Relaxed structures from a DFT study of interstitial N at the 90° Shockley partial in Si (Fd-3m)

They can include metastable forms and reference structures, such as a clean host or a free molecule. Learned potentials proposed many of the starting structures, and made any amorphous part.

The defect in the dipole's cell (NSi576, net moment 1 μB), relaxed in r2SCAN:
577
Lattice="18.8433 -18.9121 -0.0004 21.0148 18.9121 -0.0003 0 0 15.3992" pbc="T T T"
Si 16.451 -12.989 0.038
Si 23.078 -12.997 0.045
Si 18.667 -12.204 0.035
Si 25.251 -12.167 0.042
Si 11.927 -9.845 0.025
Si 18.634 -9.844 -0.001
Si 25.217 -9.836 -0.002
Si 7.474 -6.652 0.046
Si 9.704 -5.783 0.043
Si 30.717 3.37 0.045
Si 30.714 5.792 0.031
Si 32.945 6.668 0.035
Si 26.255 9.058 0.004
Si 28.494 9.861 0.028
Si 15.155 12.18 0.01
Si 21.75 12.212 0.026
Si 17.331 13.006 0.018
Si 23.965 12.999 0.04
Si 21.003 -16.154 0.09
Si 16.545 -15.351 0.071
Si 9.694 -3.368 0.065
Si 5.063 -2.747 0.099
Si 35.345 2.759 0.078
Si 8.648 2.897 0.129
Si 4.336 3.564 0.097
Si 17.226 15.36 0.053
Si 23.866 15.359 0.077
Si 19.404 16.164 0.069
Si 37.9 -0.394 0.154
Si 2.474 0.401 0.175
Si 35.617 0.392 0.189
Si 4.733 -0.392 0.25
Si 9.093 0.619 0.53
N 30.666 -0.233 1.22
Si 11.363 0.629 1.427
Si 28.984 -0.573 1.678
Si 15.747 -0.394 1.703
Si 13.149 -3.47 1.827
Si 28.643 -2.897 1.848
Si 15.45 -2.739 1.829
Si 22.364 -0.387 1.821
Si 18.01 0.395 1.775
Si 24.6 0.413 1.812
Si 18.288 2.744 1.828
Si 11.777 2.911 1.788
Si 20.524 3.549 1.848
Si 13.993 3.595 1.81
Si 14.054 5.933 1.848
Si 15.289 -9.838 1.925
Si 21.942 -9.848 1.924
Si 28.517 -9.804 1.877
Si 17.521 -9.056 1.918
Si 24.138 -9.044 1.919
Si 30.729 -6.809 1.881
Si 17.553 -6.693 1.882
Si 24.157 -6.7 1.888
Si 13.084 -5.85 1.879
Si 19.785 -5.904 1.881
Si 26.363 -5.935 1.87
Si 32.878 -5.93 1.917
Si 26.43 -3.597 1.85
Si 32.8 -3.575 1.935
Si 19.889 -3.545 1.85
Si 22.12 -2.74 1.854
Si 24.958 2.755 1.865
Si 27.258 3.499 1.881
Si 20.632 5.909 1.876
Si 27.333 5.875 1.907
Si 16.259 6.704 1.867
Si 22.866 6.7 1.89
Si 9.685 6.793 1.867
Si 16.277 9.049 1.896
Si 22.898 9.063 1.918
Si 11.903 9.792 1.877
Si 25.129 9.848 1.932
Si 18.473 9.856 1.91
Si 18.432 12.212 1.939
Si 17.687 -16.143 2
Si 19.886 -15.351 2.005
Si 13.079 -13.013 1.966
Si 19.782 -12.995 1.965
Si 15.309 -12.21 1.956
Si 21.98 -12.202 1.964
Si 10.813 -9.02 1.953
Si 10.826 -6.616 1.956
Si 6.316 -5.884 1.975
Si 6.243 -3.513 2.01
Si 34.948 -2.745 1.973
Si 8.465 -2.647 2.025
Si 34.356 -0.436 2.041
Si 31.927 2.689 2.011
Si 5.438 2.767 2.031
Si 34.164 3.527 1.993
Si 7.567 3.658 2.041
Si 7.506 5.988 1.972
Si 29.595 6.631 1.953
Si 29.609 9.037 1.953
Si 25.105 12.218 1.96
Si 20.632 13.003 1.953
Si 20.522 15.359 1.986
Si 22.722 16.15 2.005
Si 1.393 -0.403 2.085
Si 38.99 0.407 2.062
Si 5.807 0.421 2.196
Si 31.934 0.325 2.303
Si 8.087 -0.31 2.387
Si 12.38 -0.302 3.425
Si 27.977 0.336 3.614
Si 14.676 0.406 3.605
Si 12.026 -2.643 3.743
Si 19.069 -0.399 3.72
Si 25.705 -0.403 3.69
Si 21.315 0.412 3.749
Si 15.001 2.75 3.729
Si 10.774 3.757 3.739
Si 18.633 -9.845 3.848
Si 25.223 -9.829 3.847
Si 20.847 -9.052 3.844
Si 27.419 -9.055 3.805
Si 14.167 -9.044 3.846
Si 14.196 -6.663 3.81
Si 20.877 -6.694 3.81
Si 27.419 -6.737 3.796
Si 29.638 -6.063 3.795
Si 16.45 -5.9 3.803
Si 23.091 -5.893 3.808
Si 29.638 -3.76 3.779
Si 16.548 -3.538 3.763
Si 23.192 -3.537 3.778
Si 18.808 -2.751 3.772
Si 25.412 -2.751 3.765
Si 28.381 2.679 3.802
Si 21.604 2.762 3.777
Si 17.224 3.538 3.756
Si 23.865 3.554 3.793
Si 17.325 5.895 3.788
Si 23.969 5.915 3.817
Si 10.78 6.061 3.78
Si 13 6.734 3.78
Si 19.541 6.698 3.804
Si 26.223 6.685 3.835
Si 13.002 9.052 3.801
Si 19.57 9.057 3.83
Si 21.785 9.849 3.846
Si 15.189 9.852 3.814
Si 15.147 12.194 3.833
Si 21.006 -16.152 3.934
Si 16.541 -15.355 3.915
Si 16.447 -12.993 3.884
Si 23.082 -12.993 3.893
Si 18.664 -12.206 3.883
Si 25.254 -12.162 3.891
Si 11.928 -9.841 3.877
Si 7.474 -6.652 3.895
Si 9.705 -5.783 3.893
Si 9.695 -3.368 3.914
Si 31.751 -2.854 3.923
Si 5.064 -2.748 3.945
Si 37.852 -0.395 3.949
Si 35.538 0.382 3.944
Si 35.338 2.756 3.917
Si 30.714 3.407 3.915
Si 4.339 3.567 3.943
Si 30.71 5.816 3.897
Si 32.945 6.673 3.89
Si 26.254 9.063 3.858
Si 28.493 9.862 3.879
Si 21.751 12.21 3.873
Si 17.325 13.011 3.861
Si 23.967 12.996 3.888
Si 17.216 15.366 3.894
Si 23.867 15.356 3.921
Si 19.396 16.167 3.906
Si 2.482 0.403 4.006
Si 8.648 2.896 3.978
Si 4.738 -0.393 4.092
Si 31.249 -0.594 4.406
Si 9.093 0.619 4.38
Si 11.361 0.629 5.277
Si 29.036 -0.622 5.426
Si 15.747 -0.394 5.562
Si 18.011 0.395 5.641
Si 24.674 0.406 5.642
Si 11.777 2.91 5.639
Si 28.519 -9.8 5.726
Si 30.736 -6.791 5.724
Si 17.559 -6.688 5.732
Si 24.158 -6.699 5.736
Si 19.791 -5.899 5.731
Si 26.363 -5.933 5.718
Si 13.084 -5.849 5.73
Si 26.42 -3.597 5.695
Si 13.148 -3.469 5.678
Si 19.9 -3.54 5.7
Si 28.631 -2.914 5.683
Si 15.449 -2.739 5.682
Si 22.136 -2.735 5.702
Si 22.414 -0.385 5.662
Si 18.289 2.744 5.682
Si 24.973 2.754 5.712
Si 20.525 3.549 5.707
Si 27.271 3.497 5.732
Si 13.992 3.595 5.661
Si 14.054 5.933 5.701
Si 20.633 5.909 5.729
Si 16.257 6.709 5.711
Si 22.866 6.699 5.747
Si 9.686 6.797 5.717
Si 16.276 9.056 5.735
Si 11.903 9.805 5.724
Si 17.692 -16.141 5.84
Si 19.89 -15.349 5.849
Si 13.093 -13.006 5.816
Si 19.784 -12.994 5.812
Si 15.32 -12.202 5.805
Si 21.982 -12.2 5.811
Si 15.294 -9.832 5.774
Si 21.944 -9.846 5.773
Si 17.526 -9.051 5.768
Si 10.813 -9.016 5.804
Si 24.139 -9.042 5.768
Si 10.826 -6.613 5.807
Si 32.913 -5.977 5.779
Si 6.316 -5.884 5.824
Si 32.856 -3.645 5.815
Si 34.984 -2.754 5.84
Si 34.182 3.535 5.839
Si 27.337 5.875 5.759
Si 7.508 5.991 5.822
Si 29.593 6.647 5.812
Si 29.607 9.048 5.808
Si 22.898 9.062 5.77
Si 25.13 9.846 5.788
Si 18.474 9.856 5.755
Si 18.433 12.21 5.779
Si 25.105 12.218 5.811
Si 20.632 13.005 5.796
Si 20.525 15.362 5.825
Si 22.724 16.152 5.845
Si 6.243 -3.512 5.858
Si 8.464 -2.647 5.873
Si 1.392 -0.4 5.903
Si 38.99 0.407 5.858
Si 31.959 2.679 5.859
Si 5.438 2.769 5.879
Si 7.567 3.66 5.889
Si 34.614 -0.405 5.972
Si 5.807 0.422 6.042
Si 8.085 -0.31 6.236
Si 32.344 0.34 6.191
Si 12.372 -0.302 7.275
Si 28.084 0.312 7.44
Si 25.784 -0.396 7.535
Si 14.666 0.406 7.455
Si 27.424 -6.73 7.644
Si 29.643 -6.053 7.641
Si 29.652 -3.748 7.62
Si 16.554 -3.534 7.612
Si 23.206 -3.527 7.629
Si 18.817 -2.747 7.621
Si 25.429 -2.738 7.616
Si 12.022 -2.643 7.594
Si 19.103 -0.398 7.573
Si 21.371 0.405 7.604
Si 14.998 2.749 7.579
Si 28.412 2.664 7.64
Si 21.619 2.758 7.63
Si 17.22 3.54 7.604
Si 23.883 3.541 7.648
Si 10.773 3.758 7.589
Si 17.324 5.896 7.632
Si 10.779 6.062 7.63
Si 12.998 6.741 7.63
Si 16.465 -12.978 7.733
Si 23.082 -12.991 7.742
Si 18.678 -12.194 7.732
Si 25.255 -12.159 7.74
Si 11.932 -9.837 7.726
Si 18.642 -9.835 7.697
Si 25.225 -9.825 7.697
Si 27.422 -9.05 7.654
Si 14.172 -9.039 7.695
Si 20.856 -9.044 7.693
Si 14.199 -6.66 7.659
Si 20.887 -6.686 7.66
Si 7.471 -6.647 7.747
Si 16.454 -5.897 7.652
Si 23.101 -5.884 7.657
Si 9.703 -5.781 7.744
Si 30.723 5.817 7.74
Si 23.976 5.906 7.671
Si 19.539 6.7 7.653
Si 26.23 6.672 7.693
Si 32.956 6.679 7.738
Si 13 9.062 7.651
Si 19.57 9.059 7.678
Si 26.256 9.056 7.713
Si 15.199 9.832 7.669
Si 21.785 9.852 7.694
Si 28.491 9.868 7.732
Si 15.171 12.164 7.695
Si 21.751 12.213 7.719
Si 17.345 12.997 7.713
Si 23.966 13.001 7.736
Si 17.251 15.348 7.748
Si 21.005 -16.15 7.782
Si 16.569 -15.337 7.762
Si 9.692 -3.367 7.765
Si 31.789 -2.894 7.759
Si 5.063 -2.746 7.792
Si 37.995 -0.388 7.813
Si 2.472 0.403 7.843
Si 35.767 0.423 7.821
Si 35.377 2.774 7.764
Si 8.646 2.897 7.828
Si 30.74 3.405 7.753
Si 4.338 3.568 7.792
Si 23.867 15.361 7.768
Si 19.426 16.161 7.761
Si 4.731 -0.391 7.933
Si 31.366 -0.617 8.152
Si 9.086 0.619 8.231
Si 11.355 0.628 9.128
Si 29.174 -0.609 9.285
Si 15.746 -0.394 9.404
Si 26.447 -3.576 9.544
Si 13.148 -3.468 9.527
Si 19.908 -3.535 9.549
Si 28.665 -2.887 9.531
Si 15.449 -2.738 9.529
Si 22.479 -0.388 9.525
Si 18.01 0.398 9.477
Si 24.778 0.387 9.522
Si 18.288 2.748 9.528
Si 11.774 2.909 9.488
Si 13.989 3.595 9.51
Si 14.052 5.932 9.548
Si 15.302 -9.824 9.624
Si 21.95 -9.839 9.623
Si 28.519 -9.798 9.576
Si 17.533 -9.045 9.617
Si 24.146 -9.033 9.617
Si 30.734 -6.779 9.579
Si 17.564 -6.683 9.582
Si 24.17 -6.688 9.585
Si 32.924 -5.997 9.627
Si 19.797 -5.894 9.58
Si 26.376 -5.916 9.567
Si 13.085 -5.848 9.579
Si 22.147 -2.732 9.553
Si 25.001 2.741 9.569
Si 27.305 3.457 9.59
Si 20.526 3.551 9.55
Si 27.353 5.849 9.614
Si 20.631 5.911 9.577
Si 16.261 6.696 9.562
Si 22.865 6.701 9.593
Si 9.685 6.798 9.566
Si 16.286 9.036 9.586
Si 22.896 9.065 9.619
Si 11.901 9.815 9.576
Si 18.479 9.85 9.607
Si 25.127 9.85 9.635
Si 18.445 12.204 9.634
Si 20.642 13.002 9.65
Si 17.704 -16.134 9.696
Si 19.899 -15.343 9.702
Si 13.11 -12.992 9.663
Si 19.792 -12.987 9.663
Si 15.334 -12.192 9.654
Si 21.988 -12.194 9.662
Si 10.815 -9.015 9.652
Si 10.826 -6.612 9.656
Si 6.313 -5.88 9.676
Si 32.875 -3.669 9.657
Si 6.238 -3.509 9.71
Si 35.005 -2.766 9.677
Si 8.46 -2.646 9.724
Si 39.055 0.42 9.741
Si 31.999 2.692 9.682
Si 5.434 2.769 9.73
Si 34.211 3.553 9.682
Si 7.564 3.659 9.74
Si 7.506 5.991 9.671
Si 29.601 6.646 9.655
Si 29.61 9.047 9.654
Si 25.101 12.222 9.661
Si 20.541 15.357 9.681
Si 22.735 16.153 9.701
Si 1.432 -0.396 9.773
Si 34.762 -0.403 9.759
Si 32.543 0.372 9.845
Si 5.791 0.421 9.893
Si 8.075 -0.31 10.086
Si 12.373 -0.302 11.123
Si 14.668 0.406 11.301
Si 12.023 -2.643 11.443
Si 19.093 -0.397 11.406
Si 25.911 -0.411 11.44
Si 28.336 0.264 11.414
Si 21.353 0.407 11.424
Si 14.998 2.749 11.427
Si 10.771 3.756 11.438
Si 18.643 -9.834 11.547
Si 25.227 -9.822 11.547
Si 14.175 -9.036 11.545
Si 20.857 -9.043 11.543
Si 27.424 -9.044 11.503
Si 14.2 -6.658 11.508
Si 20.889 -6.684 11.509
Si 27.428 -6.721 11.495
Si 29.644 -6.024 11.498
Si 16.455 -5.895 11.501
Si 23.105 -5.883 11.507
Si 29.646 -3.708 11.491
Si 16.554 -3.534 11.46
Si 23.215 -3.525 11.478
Si 18.816 -2.747 11.466
Si 25.444 -2.737 11.471
Si 28.464 2.648 11.515
Si 21.617 2.759 11.471
Si 17.22 3.541 11.455
Si 23.882 3.544 11.485
Si 17.324 5.898 11.489
Si 23.975 5.908 11.514
Si 10.778 6.06 11.478
Si 12.996 6.737 11.477
Si 19.539 6.7 11.504
Si 26.23 6.674 11.53
Si 13 9.057 11.496
Si 19.57 9.058 11.533
Si 15.205 9.811 11.514
Si 21.784 9.852 11.547
Si 15.183 12.137 11.535
Si 21.005 -16.149 11.639
Si 16.569 -15.335 11.617
Si 16.466 -12.976 11.585
Si 23.083 -12.99 11.594
Si 18.679 -12.193 11.583
Si 25.256 -12.157 11.591
Si 11.936 -9.832 11.575
Si 7.471 -6.649 11.596
Si 9.703 -5.782 11.593
Si 9.692 -3.366 11.614
Si 31.803 -2.885 11.574
Si 5.062 -2.745 11.649
Si 35.377 2.776 11.618
Si 30.765 3.418 11.582
Si 4.339 3.569 11.646
Si 30.737 5.824 11.578
Si 32.965 6.686 11.585
Si 26.256 9.057 11.555
Si 28.493 9.865 11.579
Si 21.751 12.213 11.576
Si 17.348 12.993 11.563
Si 23.965 13.001 11.59
Si 17.257 15.346 11.595
Si 23.866 15.361 11.626
Si 19.431 16.161 11.61
Si 31.59 -0.562 11.72
Si 38.006 -0.386 11.669
Si 2.474 0.404 11.724
Si 35.782 0.426 11.679
Si 8.644 2.896 11.677
Si 4.732 -0.39 11.801
Si 9.085 0.618 12.079
Si 11.356 0.628 12.976
Si 15.747 -0.394 13.25
Si 22.43 -0.387 13.343
Si 18.01 0.396 13.321
Si 24.701 0.395 13.315
Si 11.774 2.909 13.337
Si 28.517 -9.802 13.424
Si 30.731 -6.79 13.421
Si 17.562 -6.685 13.431
Si 24.153 -6.706 13.437
Si 19.794 -5.897 13.429
Si 26.356 -5.944 13.422
Si 13.084 -5.849 13.429
Si 26.403 -3.612 13.406
Si 13.148 -3.469 13.376
Si 19.903 -3.538 13.395
Si 28.61 -2.946 13.431
Si 15.449 -2.739 13.377
Si 22.141 -2.735 13.397
Si 18.288 2.745 13.377
Si 24.986 2.745 13.405
Si 20.525 3.55 13.396
Si 27.289 3.477 13.419
Si 13.99 3.594 13.359
Si 14.052 5.933 13.397
Si 20.632 5.909 13.426
Si 27.345 5.86 13.45
Si 16.258 6.704 13.419
Si 22.866 6.7 13.439
Si 9.684 6.795 13.415
Si 11.9 9.806 13.419
Si 13.106 -12.991 13.514
Si 19.784 -12.994 13.516
Si 15.33 -12.193 13.505
Si 21.981 -12.202 13.513
Si 15.3 -9.825 13.474
Si 21.942 -9.849 13.473
Si 10.814 -9.018 13.502
Si 17.531 -9.047 13.468
Si 24.136 -9.047 13.468
Si 10.826 -6.614 13.506
Si 32.929 -6.028 13.453
Si 6.315 -5.883 13.526
Si 32.886 -3.714 13.456
Si 34.993 -2.768 13.514
Si 29.105 -0.67 13.522
Si 31.981 2.722 13.524
Si 34.203 3.556 13.538
Si 7.506 5.99 13.522
Si 29.601 6.635 13.499
Si 16.279 9.049 13.45
Si 29.61 9.04 13.502
Si 22.897 9.064 13.468
Si 25.129 9.848 13.482
Si 18.475 9.853 13.461
Si 18.437 12.208 13.492
Si 25.104 12.22 13.511
Si 20.634 13.005 13.505
Si 20.528 15.361 13.54
Si 17.691 -16.141 13.554
Si 19.889 -15.35 13.557
Si 6.241 -3.511 13.561
Si 8.463 -2.646 13.575
Si 1.4 -0.399 13.645
Si 34.72 -0.405 13.587
Si 32.513 0.414 13.6
Si 39.003 0.409 13.63
Si 5.436 2.768 13.582
Si 7.566 3.659 13.591
Si 22.726 16.153 13.558
Si 5.801 0.422 13.75
Si 8.082 -0.31 13.939
Si 31.073 -0.729 14.977
Si 12.376 -0.302 14.972
Si 14.671 0.406 15.15
Si 27.407 -6.753 15.346
Si 29.627 -3.807 15.341
Si 16.551 -3.537 15.309
Si 23.182 -3.543 15.334
Si 31.759 -2.939 15.316
Si 25.399 -2.763 15.329
Si 18.813 -2.75 15.315
Si 12.024 -2.643 15.292
Si 19.085 -0.399 15.254
Si 25.633 -0.412 15.289
Si 27.863 0.324 15.253
Si 21.341 0.408 15.27
Si 14.999 2.749 15.276
Si 21.612 2.759 15.319
Si 17.222 3.539 15.304
Si 23.874 3.546 15.33
Si 10.774 3.758 15.288
Si 17.325 5.896 15.339
Si 10.779 6.063 15.328
Si 12.999 6.739 15.327
Si 12.999 9.059 15.346
Si 20.848 -9.053 15.394
Si 27.412 -9.068 15.354
Si 14.167 -9.045 15.395
Si 14.196 -6.664 15.358
Si 20.876 -6.696 15.361
Si 29.627 -6.099 15.355
Si 16.451 -5.9 15.35
Si 23.088 -5.897 15.359
Si 28.368 2.657 15.36
Si 23.974 5.91 15.361
Si 19.539 6.699 15.353
Si 26.228 6.677 15.376
Si 19.569 9.058 15.383
Si 15.192 9.842 15.378
Si 21.784 9.851 15.396
